Relaxed structures from a DFT study of these cases:
- Al on Ga's site with added H near the interface of amorphous HfO2 on amorphous InGa3Zn2O8
- Al on Ga's site near the interface of amorphous HfO2 on amorphous InGa3Zn2O8

They can include metastable forms and reference structures, such as a clean host or a free molecule. Learned potentials proposed many of the starting structures, and made any amorphous part.

A periodic cell (AlGa29HHf40In10O160Zn20, charge +1), relaxed in HSE06:
261
Lattice="11 0 0 0 11 0 0 0 25.96" pbc="T T T"
O 6.272 8.394 0.005
Ga 0.856 4.851 0.173
O 0.625 1.337 0.39
Ga 1.796 9.364 0.565
O 4.502 5.747 0.727
O 4.294 10.983 0.665
O 10.269 5.852 0.938
O 0.476 8.1 0.851
O 3.431 8.459 0.908
Zn 4.76 1.889 0.985
In 9.744 2.43 1.1
O 7.711 9.957 1.298
Zn 7.289 0.841 1.706
O 1.816 5.511 1.661
O 7.174 5.849 1.704
Zn 7.065 7.963 1.777
In 9.777 9.795 1.835
O 1.035 10.372 1.96
Ga 1.396 1.286 2.138
O 6.209 2.616 2.143
Zn 5.689 4.576 2.066
Ga 4.49 9.77 2.096
O 3.144 2.021 2.18
Ga 0.501 6.773 2.263
O 0.585 3.018 2.397
In 3.457 6.759 2.441
O 8.999 7.776 2.36
O 9.337 0.85 2.478
O 8.909 3.73 2.548
Ga 8.887 5.62 2.53
Zn 2.6 3.837 2.693
O 5.206 8.07 2.861
O 5.774 0.043 2.991
O 1.716 7.847 3.144
O 4.211 4.897 3.364
O 10.586 5.791 3.546
O 3.339 10.169 3.483
Zn 7.54 2.898 3.602
Zn 4.056 1.015 3.692
Ga 1.511 9.652 3.732
Ga 0.136 4.06 3.881
O 10.275 9.629 3.991
O 1.157 0.748 4.091
O 8.18 6.037 4.305
In 10.07 0.772 4.506
In 9.021 7.95 4.501
Ga 6.731 10.635 4.481
O 1.872 4.255 4.573
Ga 5.424 7.857 4.71
O 7.068 8.87 4.7
O 3.47 6.88 4.872
O 8.017 0.927 4.971
O 10.227 2.943 5.028
O 6.622 3.551 5.111
Ga 3.441 5.034 5.149
O 3.696 1.984 5.258
Ga 7.211 5.189 5.564
O 1.592 9.285 5.587
O 5.891 6.431 5.733
O 5.855 0.219 5.997
In 1.906 1.299 5.989
Ga 2.735 8.001 6.1
Zn 5.073 2.911 6.167
O 4.541 8.676 6.34
O 9.693 7.891 6.467
O 10.784 0.315 6.583
Zn 10.983 9.312 6.667
Ga 7.426 1.092 6.773
Ga 10.411 3.374 6.791
O 4.06 4.531 6.837
Ga 4.704 10.363 7.1
O 1.034 2.653 7.305
O 10.503 5.122 7.273
O 7.924 5.173 7.293
O 3.011 0.046 7.361
Zn 5.623 7.23 7.422
O 6.302 2.311 7.59
O 9.064 2.311 7.587
Ga 9.12 6.584 7.622
O 2.019 7.369 7.67
O 8.268 10.752 7.821
Ga 9.883 0.632 8.203
Zn 0.927 5.828 8.213
O 7.382 7.612 8.253
O 5.743 10.314 8.617
In 7.673 3.601 8.692
O 0.393 9.751 8.663
Ga 4.185 4.667 8.764
Ga 2.155 10.348 8.837
O 4.527 6.666 8.932
Ga 7.472 9.373 8.855
Zn 1.757 2.628 9.007
Zn 5.425 1.633 9.215
O 3.75 2.871 9.156
O 10.198 6.858 9.227
Ga 2.799 7.38 9.4
O 3.415 9.165 9.458
O 5.984 4.636 9.571
O 2.354 5.435 9.554
O 1.921 0.753 9.955
O 9.884 0.96 10.039
Ga 10.75 8.626 10.02
O 7.151 2.066 10.123
O 8.975 9.277 10.136
In 6.325 6.633 10.179
Ga 4.888 9.91 10.422
O 8.864 4.135 10.451
O 6.437 8.816 10.499
O 1.371 7.79 10.649
Ga 9.545 5.84 10.692
O 4.794 0.691 10.756
O 1.156 3.122 10.766
Ga 8.288 0.936 11.018
Zn 0.461 0.36 11.115
In 3.261 1.982 11.205
O 8.122 6.82 11.192
Ga 1.843 4.812 11.355
Zn 7.277 3.481 11.603
O 3.535 4.031 11.654
O 10.984 5.286 11.681
Ga 7.971 8.814 11.673
O 0.155 9.519 11.885
In 10.319 3.106 12.043
O 5.15 6.709 11.982
H 4.331 8.302 12.094
O 4.33 9.273 12.137
O 7.673 10.676 12.205
O 8.391 2.083 12.511
Ga 4.704 5.035 12.532
Al 1.151 7.984 12.484
O 0.04 1.252 12.796
O 2.119 6.332 12.78
O 2.887 0.916 12.94
O 6.223 4.137 12.981
O 1.309 3.673 13.353
O 10.715 7.379 13.385
O 7.824 8.243 13.39
Zn 6.111 7.567 13.463
Zn 10.444 10.383 13.472
Zn 3.439 10.151 13.588
O 9.729 4.179 13.801
Hf 0.297 5.473 13.856
O 2.132 8.593 13.947
Hf 7.452 0.79 14.1
Hf 1.599 1.884 14.117
O 4.304 5.246 14.373
Zn 9.138 7.513 14.62
O 5.762 2.008 14.723
Hf 3.18 6.932 14.689
O 8.98 10.682 14.719
O 4.97 7.932 14.908
O 0.592 10.804 15.048
Hf 5.723 3.991 15.068
O 8.505 2.124 15.34
O 6.16 10.598 15.261
O 1.689 5.688 15.356
O 3.07 2.411 15.498
O 3.347 10.525 15.491
O 7.316 5.045 15.572
O 10.104 5.936 15.591
O 0.445 2.18 15.766
Hf 9.131 4.088 15.793
Hf 9.977 0.85 16.113
Hf 4.622 0.954 16.115
O 7.986 7.913 16.145
Hf 1.6 9.46 16.167
Hf 6.191 8.87 16.46
O 2.751 7.709 16.564
O 0.005 8.099 16.677
O 5.412 3.946 17.043
O 10.963 4.113 17.039
Hf 0.684 6.182 17.078
Hf 1.849 2.981 17.153
O 5.497 7.178 17.531
O 10.128 10.378 17.497
O 5.954 1.193 17.614
O 8.45 4.274 17.701
Hf 6.855 5.605 17.82
Hf 9.147 8.495 17.755
O 9.54 1.828 17.881
O 3.509 1.866 17.887
O 4.946 9.704 17.914
O 7.494 9.686 17.913
O 2.16 10.121 17.877
O 2.178 4.831 17.996
Hf 3.699 8.064 18.439
O 1.063 1.786 18.557
O 8.244 6.842 18.677
Hf 5.281 2.824 18.812
Hf 10.069 3.643 18.897
O 10.758 5.76 18.899
O 1.67 7.509 18.961
Hf 6.417 10.942 19.235
Hf 10.083 0.418 19.256
Hf 2.68 0.506 19.327
O 6.093 4.743 19.43
O 10.148 8.426 19.543
O 3.843 6.435 19.659
O 6.919 2.081 19.803
Hf 1.784 5.622 19.917
O 4.633 0.929 19.988
O 3.268 9.407 20.077
O 8.373 10.799 20.114
O 0.789 10.774 20.161
O 0.735 3.901 20.313
O 8.863 4.515 20.256
O 4.197 3.436 20.437
Hf 9.464 6.494 20.445
O 9.888 2.076 20.45
Hf 0.975 8.764 20.51
O 6.147 9.752 20.933
O 2.365 1.607 21.13
Hf 4.735 5.32 21.189
Hf 7.594 3.271 21.284
O 0.419 6.787 21.256
O 8.066 7.686 21.318
Hf 0.566 2.298 21.538
O 2.66 5.595 21.738
Hf 8.111 9.627 21.808
Hf 4.374 9.05 21.868
O 10.28 9.473 21.927
Hf 4.209 2.01 22.011
O 6.63 4.912 21.983
O 5.29 7.184 22.003
O 2.287 8.434 22.135
O 6.221 2.154 22.506
O 9.132 5.715 22.468
O 4.228 10.966 22.526
O 8.694 2.816 22.92
O 4.232 3.972 22.9
Hf 7.233 6.684 22.943
O 0.475 3.472 23.133
Hf 1.632 6.766 23.073
O 0.431 0.937 23.234
O 7.181 8.716 23.472
O 8.674 10.749 23.486
Hf 10.666 10.151 23.738
Hf 9.657 4.37 23.857
O 3.165 1.711 24.024
O 0.345 8.208 23.971
O 4.267 8.925 24.011
Hf 7.097 2.215 24.409
O 3.098 6.36 24.401
O 0.305 5.792 24.502
O 5.784 5.973 24.463
Hf 3.926 10.861 24.563
O 6.08 0.317 24.693
Hf 1.267 2.177 24.675
O 8.465 6.623 24.725
Hf 4.134 4.488 24.782
O 8.017 3.957 25.019
O 1.926 10.304 24.972
Hf 7.496 9.946 25.136
O 5.414 3.013 25.405
Hf 10.19 7.361 25.387
Hf 4.623 7.461 25.355
O 10.663 3.497 25.529
O 2.321 3.825 25.467
O 9.598 9.413 25.49
Zn 7.213 5.508 25.797
O 8.208 1.324 25.896

A periodic cell (AlGa29HHf40In10O160Zn20, charge +1), relaxed in HSE06:
261
Lattice="11 0 0 0 11 0 0 0 25.96" pbc="T T T"
O 6.274 8.389 0.005
Ga 0.85 4.848 0.174
O 0.624 1.337 0.39
Ga 1.794 9.357 0.56
O 4.503 5.742 0.72
O 4.29 10.984 0.66
O 0.493 8.077 0.837
O 10.262 5.843 0.942
O 3.433 8.456 0.901
Zn 4.755 1.889 0.986
In 9.739 2.426 1.099
O 7.7 9.958 1.304
Zn 7.281 0.843 1.705
O 1.816 5.502 1.66
O 7.176 5.848 1.706
Zn 7.068 7.959 1.776
In 9.771 9.799 1.835
O 1.028 10.364 1.951
Ga 1.394 1.281 2.14
O 6.205 2.616 2.14
Zn 5.692 4.577 2.07
Ga 4.489 9.768 2.089
O 3.144 2.017 2.187
Ga 0.501 6.765 2.261
O 0.583 3.011 2.401
In 3.453 6.758 2.433
O 9.008 7.777 2.351
O 9.335 0.849 2.476
O 8.898 3.719 2.544
Ga 8.892 5.606 2.528
Zn 2.606 3.836 2.695
O 5.203 8.067 2.85
O 5.767 0.042 2.992
O 1.714 7.839 3.143
O 4.215 4.909 3.363
O 10.591 5.78 3.544
O 3.331 10.156 3.47
Zn 7.537 2.885 3.603
Zn 4.039 0.999 3.7
Ga 1.502 9.643 3.729
Ga 0.153 4.056 3.889
O 10.283 9.626 3.985
O 1.16 0.735 4.091
O 8.194 6.032 4.304
In 10.077 0.773 4.504
In 9.033 7.947 4.494
Ga 6.736 10.63 4.474
O 1.889 4.259 4.569
Ga 5.423 7.857 4.694
O 7.074 8.863 4.684
O 3.463 6.892 4.891
O 8.025 0.925 4.961
O 10.238 2.943 5.034
O 6.618 3.542 5.111
Ga 3.451 5.047 5.153
O 3.689 1.915 5.298
Ga 7.217 5.179 5.553
O 1.603 9.295 5.591
O 5.888 6.415 5.695
O 5.876 0.206 5.999
In 1.901 1.213 6.023
Ga 2.749 8.018 6.13
Zn 5.066 2.884 6.166
O 4.562 8.685 6.334
O 9.716 7.886 6.457
O 10.79 0.302 6.584
Zn 0.005 9.303 6.694
Ga 7.44 1.087 6.766
Ga 10.448 3.369 6.797
O 4.066 4.505 6.828
Ga 4.734 10.363 7.119
O 1.052 2.616 7.314
O 10.544 5.12 7.277
O 7.936 5.179 7.284
Zn 5.642 7.239 7.372
O 3.024 10.982 7.408
O 6.312 2.3 7.586
O 9.086 2.312 7.585
Ga 9.155 6.569 7.601
O 2.038 7.423 7.72
O 8.284 10.755 7.822
Ga 9.899 0.636 8.211
Zn 0.943 5.866 8.244
O 7.382 7.634 8.234
O 5.747 10.362 8.647
In 7.682 3.586 8.673
O 0.419 9.765 8.684
Ga 4.21 4.657 8.752
O 4.542 6.641 8.842
Ga 7.456 9.398 8.859
Ga 2.2 10.313 8.915
Zn 1.783 2.623 9.013
Zn 5.452 1.534 9.207
O 3.781 2.862 9.168
O 10.201 6.859 9.214
Ga 2.846 7.361 9.456
O 6.013 4.631 9.58
O 2.376 5.443 9.577
O 3.442 9.148 9.628
O 1.948 0.757 9.98
O 9.883 0.962 10.049
Ga 10.758 8.638 10.025
O 7.153 2.06 10.109
In 6.36 6.646 10.082
O 8.979 9.264 10.141
O 8.874 4.131 10.439
O 6.446 8.807 10.488
Ga 4.894 9.878 10.629
Ga 9.553 5.84 10.675
O 1.348 7.783 10.662
O 4.818 0.684 10.818
O 1.15 3.129 10.757
Ga 8.28 0.937 11.018
Zn 0.472 0.4 11.134
In 3.297 2.003 11.206
O 8.114 6.797 11.179
Ga 1.841 4.806 11.375
Zn 7.223 3.51 11.549
O 4.852 6.698 11.64
O 3.533 4.035 11.697
O 10.983 5.299 11.678
Ga 7.981 8.748 11.661
O 0.173 9.554 11.898
In 10.294 3.143 12.024
H 4.675 7.606 12.018
O 7.657 10.678 12.201
O 4.547 9.221 12.366
O 8.343 2.116 12.504
Ga 4.674 5.114 12.542
Al 1.123 7.997 12.493
O 10.988 1.29 12.803
O 2.102 6.367 12.805
O 2.82 0.93 12.918
O 6.214 4.235 12.934
O 1.301 3.714 13.337
O 10.652 7.397 13.359
O 7.709 8.27 13.374
Zn 3.351 10.175 13.536
Zn 10.425 10.383 13.476
Zn 5.972 8.978 13.668
O 9.735 4.202 13.802
Hf 0.294 5.518 13.86
O 2.087 8.625 13.975
Hf 7.482 0.876 14.07
Hf 1.555 1.925 14.095
O 4.322 5.316 14.368
Zn 8.983 7.452 14.561
O 5.777 2.046 14.703
Hf 3.2 6.994 14.71
O 8.97 10.724 14.713
Hf 5.76 4.054 15.034
O 4.936 8.005 15.005
O 6.159 10.522 15.106
O 0.579 10.835 15.051
O 8.509 2.16 15.343
O 1.693 5.719 15.36
O 3.045 2.445 15.47
O 3.338 10.57 15.478
O 7.35 5.063 15.586
O 10.101 5.972 15.591
O 0.418 2.222 15.755
Hf 9.168 4.107 15.8
Hf 9.973 0.865 16.114
Hf 4.568 1.027 16.068
O 7.968 7.906 16.171
Hf 1.589 9.488 16.166
Hf 6.171 8.826 16.547
O 2.717 7.717 16.597
O 0.012 8.128 16.695
O 5.417 3.933 17.004
O 10.971 4.144 17.044
Hf 1.839 3.02 17.139
Hf 0.7 6.22 17.079
O 10.132 10.393 17.496
O 5.911 1.155 17.571
O 5.494 7.152 17.559
O 8.464 4.271 17.705
Hf 9.16 8.503 17.748
Hf 6.879 5.597 17.82
O 9.536 1.836 17.886
O 3.499 1.888 17.854
O 7.509 9.71 17.921
O 2.166 10.15 17.872
O 2.182 4.851 18.006
O 4.958 9.66 18.002
O 1.064 1.83 18.549
Hf 3.671 8.06 18.47
O 8.248 6.848 18.677
Hf 5.273 2.822 18.787
Hf 10.078 3.649 18.902
O 10.759 5.771 18.904
O 1.654 7.522 18.981
Hf 6.394 10.937 19.238
Hf 10.05 0.418 19.262
Hf 2.657 0.532 19.315
O 6.092 4.728 19.412
O 10.137 8.443 19.548
O 3.829 6.435 19.674
O 6.906 2.073 19.771
Hf 1.768 5.628 19.929
O 4.611 0.935 19.97
O 3.228 9.413 20.095
O 8.352 10.809 20.133
O 0.771 10.794 20.15
O 0.724 3.909 20.329
O 8.858 4.517 20.253
O 4.198 3.435 20.424
Hf 9.46 6.499 20.445
O 9.875 2.081 20.451
Hf 0.964 8.783 20.529
O 6.134 9.758 20.945
O 2.352 1.619 21.13
Hf 4.725 5.315 21.193
Hf 7.584 3.266 21.265
O 0.409 6.797 21.264
O 8.058 7.69 21.316
Hf 0.55 2.297 21.545
O 2.649 5.594 21.747
Hf 8.101 9.628 21.816
Hf 4.359 9.051 21.873
O 10.278 9.485 21.931
Hf 4.199 2.012 22.003
O 6.626 4.909 21.971
O 5.282 7.183 22.003
O 2.275 8.439 22.154
O 6.215 2.148 22.489
O 9.126 5.717 22.461
O 4.212 10.969 22.52
O 8.68 2.825 22.91
O 4.228 3.971 22.895
Hf 7.229 6.68 22.939
O 0.461 3.474 23.137
Hf 1.622 6.765 23.081
O 0.423 0.937 23.236
O 7.187 8.708 23.482
O 8.67 10.749 23.494
Hf 10.661 10.151 23.748
Hf 9.642 4.377 23.86
O 3.156 1.714 24.021
O 0.324 8.204 23.97
O 4.269 8.929 24.01
Hf 7.091 2.208 24.398
O 3.095 6.361 24.402
O 0.298 5.791 24.507
O 5.782 5.968 24.458
Hf 3.918 10.865 24.559
O 6.07 0.314 24.682
Hf 1.259 2.18 24.675
O 8.467 6.593 24.721
Hf 4.13 4.485 24.781
O 8.008 3.943 25.023
O 1.918 10.298 24.967
Hf 7.49 9.95 25.143
Hf 4.625 7.459 25.35
O 5.407 3.006 25.397
Hf 10.181 7.357 25.393
O 10.655 3.495 25.529
O 2.317 3.825 25.465
O 9.593 9.41 25.502
Zn 7.204 5.497 25.799
O 8.198 1.312 25.889

A periodic cell (AlGa29HHf40In10O160Zn20, charge -1), relaxed in HSE06:
261
Lattice="11 0 0 0 11 0 0 0 25.96" pbc="T T T"
O 6.279 8.378 0.015
Ga 0.859 4.85 0.16
O 0.634 1.331 0.386
Ga 1.803 9.345 0.554
O 4.51 5.747 0.718
O 4.285 10.977 0.663
O 0.526 8.042 0.812
O 10.262 5.835 0.935
O 3.444 8.451 0.899
Zn 4.757 1.882 0.987
In 9.752 2.417 1.096
O 7.694 9.957 1.314
Zn 7.279 0.843 1.703
O 1.822 5.485 1.652
O 7.177 5.843 1.707
Zn 7.065 7.952 1.793
In 9.77 9.798 1.836
O 1.025 10.341 1.941
Ga 1.396 1.262 2.144
O 6.217 2.598 2.136
Zn 5.71 4.559 2.088
Ga 4.491 9.757 2.09
O 3.145 2.007 2.184
Ga 0.508 6.747 2.251
O 9.016 7.772 2.334
O 0.586 2.994 2.406
In 3.464 6.749 2.431
O 9.343 0.842 2.474
O 8.893 3.706 2.522
Ga 8.896 5.588 2.522
Zn 2.606 3.826 2.688
O 5.199 8.058 2.868
O 5.758 0.033 2.989
O 1.725 7.817 3.127
O 4.218 4.91 3.351
O 10.596 5.762 3.531
O 3.325 10.137 3.463
Zn 7.574 2.844 3.614
Zn 4.027 0.978 3.703
Ga 1.502 9.612 3.737
Ga 0.165 4.044 3.9
O 10.298 9.606 3.968
O 1.173 0.707 4.078
O 8.194 6.018 4.286
In 10.088 0.762 4.506
In 9.032 7.932 4.483
Ga 6.738 10.633 4.471
O 1.903 4.251 4.557
Ga 5.424 7.868 4.721
O 7.085 8.865 4.651
O 8.028 0.928 4.946
O 3.449 6.876 4.941
O 10.229 2.925 5.014
O 6.598 3.549 5.052
Ga 3.474 5.029 5.148
O 3.683 1.882 5.3
Ga 7.215 5.163 5.544
O 1.601 9.231 5.591
O 5.916 6.429 5.698
O 5.884 0.202 5.989
In 1.902 1.165 6.037
Zn 5.103 2.818 6.154
Ga 2.778 8.01 6.212
O 4.588 8.675 6.347
O 9.708 7.879 6.434
O 10.786 0.281 6.536
Zn 10.993 9.294 6.676
Ga 7.483 1.052 6.787
Ga 10.447 3.35 6.788
O 4.147 4.459 6.766
O 10.52 5.132 7.141
Ga 4.748 10.358 7.13
O 1.023 2.547 7.302
O 7.924 5.16 7.27
Zn 5.649 7.165 7.42
O 3.011 10.915 7.389
O 6.366 2.286 7.563
O 9.113 2.284 7.592
Ga 9.112 6.575 7.59
O 2.079 7.47 7.835
O 8.334 10.717 7.807
Zn 0.958 5.895 8.047
Ga 9.956 0.593 8.232
O 7.388 7.632 8.234
O 0.372 9.823 8.648
O 5.789 10.403 8.617
In 7.708 3.574 8.69
Ga 4.21 4.592 8.693
O 4.529 6.565 8.855
Ga 7.437 9.396 8.873
Ga 2.192 10.3 8.934
Zn 1.842 2.766 8.966
O 3.877 2.761 9.13
O 2.232 4.885 9.1
O 10.201 6.854 9.142
Zn 5.506 1.494 9.216
O 6.04 4.598 9.556
Ga 2.879 7.388 9.636
O 3.468 9.169 9.636
O 1.966 0.739 9.988
Ga 10.69 8.657 9.969
O 9.923 0.961 10.062
O 7.208 2.04 10.104
O 8.958 9.304 10.144
In 6.344 6.607 10.17
O 8.902 4.157 10.467
O 6.433 8.831 10.5
Ga 9.611 5.867 10.663
O 1.198 7.906 10.695
Ga 4.865 9.874 10.745
O 4.869 0.687 10.85
O 1.121 3.05 10.778
H 2.982 6.366 10.856
Ga 8.337 0.941 11.045
Ga 1.853 4.801 11.007
O 8.19 6.852 11.146
Zn 0.514 0.443 11.19
In 3.309 1.977 11.184
Zn 7.242 3.492 11.573
O 3.467 4.059 11.61
O 0.119 5.347 11.591
Ga 7.969 8.789 11.694
O 5.238 6.652 11.909
In 10.327 3.166 12.05
O 0.14 9.667 12.012
O 7.736 10.684 12.238
O 4.488 9.329 12.436
O 8.358 2.119 12.525
Ga 4.654 5.077 12.489
Al 1.05 8.129 12.563
O 2.845 0.991 12.947
O 10.99 1.334 12.87
O 6.114 4.055 12.947
O 2.051 6.575 12.968
Zn 5.716 8.045 13.225
O 10.576 7.423 13.341
O 1.265 3.725 13.421
O 7.617 8.246 13.381
Zn 10.351 10.475 13.527
Zn 3.421 10.243 13.642
O 9.692 4.317 13.726
Hf 0.345 5.562 13.819
Hf 7.428 0.851 14.097
Hf 1.578 1.957 14.134
O 2.009 8.748 14.117
O 4.262 5.315 14.336
Zn 8.956 7.473 14.521
O 5.756 2.061 14.74
Hf 3.135 7.01 14.703
O 8.902 10.729 14.796
Hf 5.678 4.061 15.016
O 4.904 8.004 14.988
O 0.498 10.856 15.122
O 8.515 2.203 15.324
O 6.116 10.656 15.287
O 1.681 5.705 15.389
O 3.07 2.511 15.518
O 7.287 5.096 15.535
O 10.107 5.999 15.576
O 3.28 10.655 15.55
Hf 9.114 4.179 15.73
O 0.446 2.211 15.815
Hf 9.94 0.91 16.143
Hf 4.609 1.029 16.118
O 7.953 7.924 16.158
Hf 1.553 9.513 16.16
Hf 6.162 8.892 16.425
O 2.672 7.728 16.622
O 10.974 8.154 16.72
O 5.412 3.978 17.025
O 10.945 4.162 17.038
Hf 0.668 6.242 17.059
Hf 1.835 3.034 17.16
O 10.09 10.429 17.538
O 5.942 1.232 17.635
O 5.469 7.216 17.551
O 8.44 4.331 17.659
Hf 9.123 8.532 17.746
Hf 6.829 5.654 17.785
O 3.493 1.914 17.907
O 9.5 1.868 17.921
O 4.944 9.732 17.946
O 7.478 9.726 17.916
O 2.164 10.124 17.92
O 2.161 4.872 18.024
Hf 3.665 8.123 18.434
O 1.045 1.83 18.586
O 8.225 6.878 18.679
Hf 5.276 2.872 18.797
Hf 10.037 3.688 18.868
O 10.744 5.803 18.901
O 1.643 7.557 19.009
Hf 6.383 10.95 19.223
Hf 2.653 0.538 19.321
Hf 10.044 0.452 19.285
O 6.047 4.808 19.401
O 10.117 8.463 19.56
O 3.817 6.49 19.678
O 6.901 2.127 19.813
Hf 1.759 5.663 19.914
O 4.613 0.952 20.004
O 3.25 9.444 20.111
O 8.337 10.831 20.144
O 8.819 4.55 20.223
O 0.759 10.819 20.188
O 0.697 3.944 20.326
O 4.189 3.458 20.431
Hf 9.447 6.52 20.423
O 9.837 2.123 20.48
Hf 0.949 8.8 20.519
O 6.131 9.759 20.949
O 2.353 1.639 21.15
Hf 4.726 5.342 21.159
Hf 7.622 3.272 21.288
O 0.392 6.818 21.274
O 8.053 7.699 21.328
Hf 0.548 2.336 21.523
O 2.644 5.606 21.74
Hf 8.088 9.638 21.817
Hf 4.359 9.059 21.863
O 10.253 9.5 21.939
Hf 4.211 2.017 21.987
O 6.621 4.912 21.963
O 5.287 7.191 22.014
O 2.269 8.453 22.155
O 9.115 5.693 22.449
O 6.225 2.156 22.514
O 4.218 10.973 22.529
O 4.227 3.975 22.892
Hf 7.226 6.674 22.93
O 8.688 2.818 22.953
O 0.457 3.483 23.138
Hf 1.621 6.777 23.064
O 0.414 0.944 23.235
O 7.195 8.704 23.498
O 8.657 10.757 23.508
Hf 10.649 10.162 23.745
Hf 9.636 4.391 23.877
O 3.156 1.713 24.033
O 0.307 8.211 23.962
O 4.271 8.931 24.014
Hf 7.096 2.208 24.409
O 3.094 6.364 24.399
O 0.301 5.797 24.503
O 5.785 5.965 24.456
Hf 3.916 10.866 24.559
O 6.07 0.313 24.7
Hf 1.258 2.179 24.664
O 8.479 6.566 24.712
Hf 4.131 4.484 24.769
O 8.008 3.94 25.05
O 1.921 10.29 24.963
Hf 7.486 9.948 25.151
Hf 4.626 7.456 25.343
O 5.405 3.009 25.403
Hf 10.181 7.361 25.391
O 10.662 3.494 25.531
O 2.319 3.827 25.454
O 9.594 9.41 25.516
Zn 7.194 5.499 25.801
O 8.21 1.3 25.893
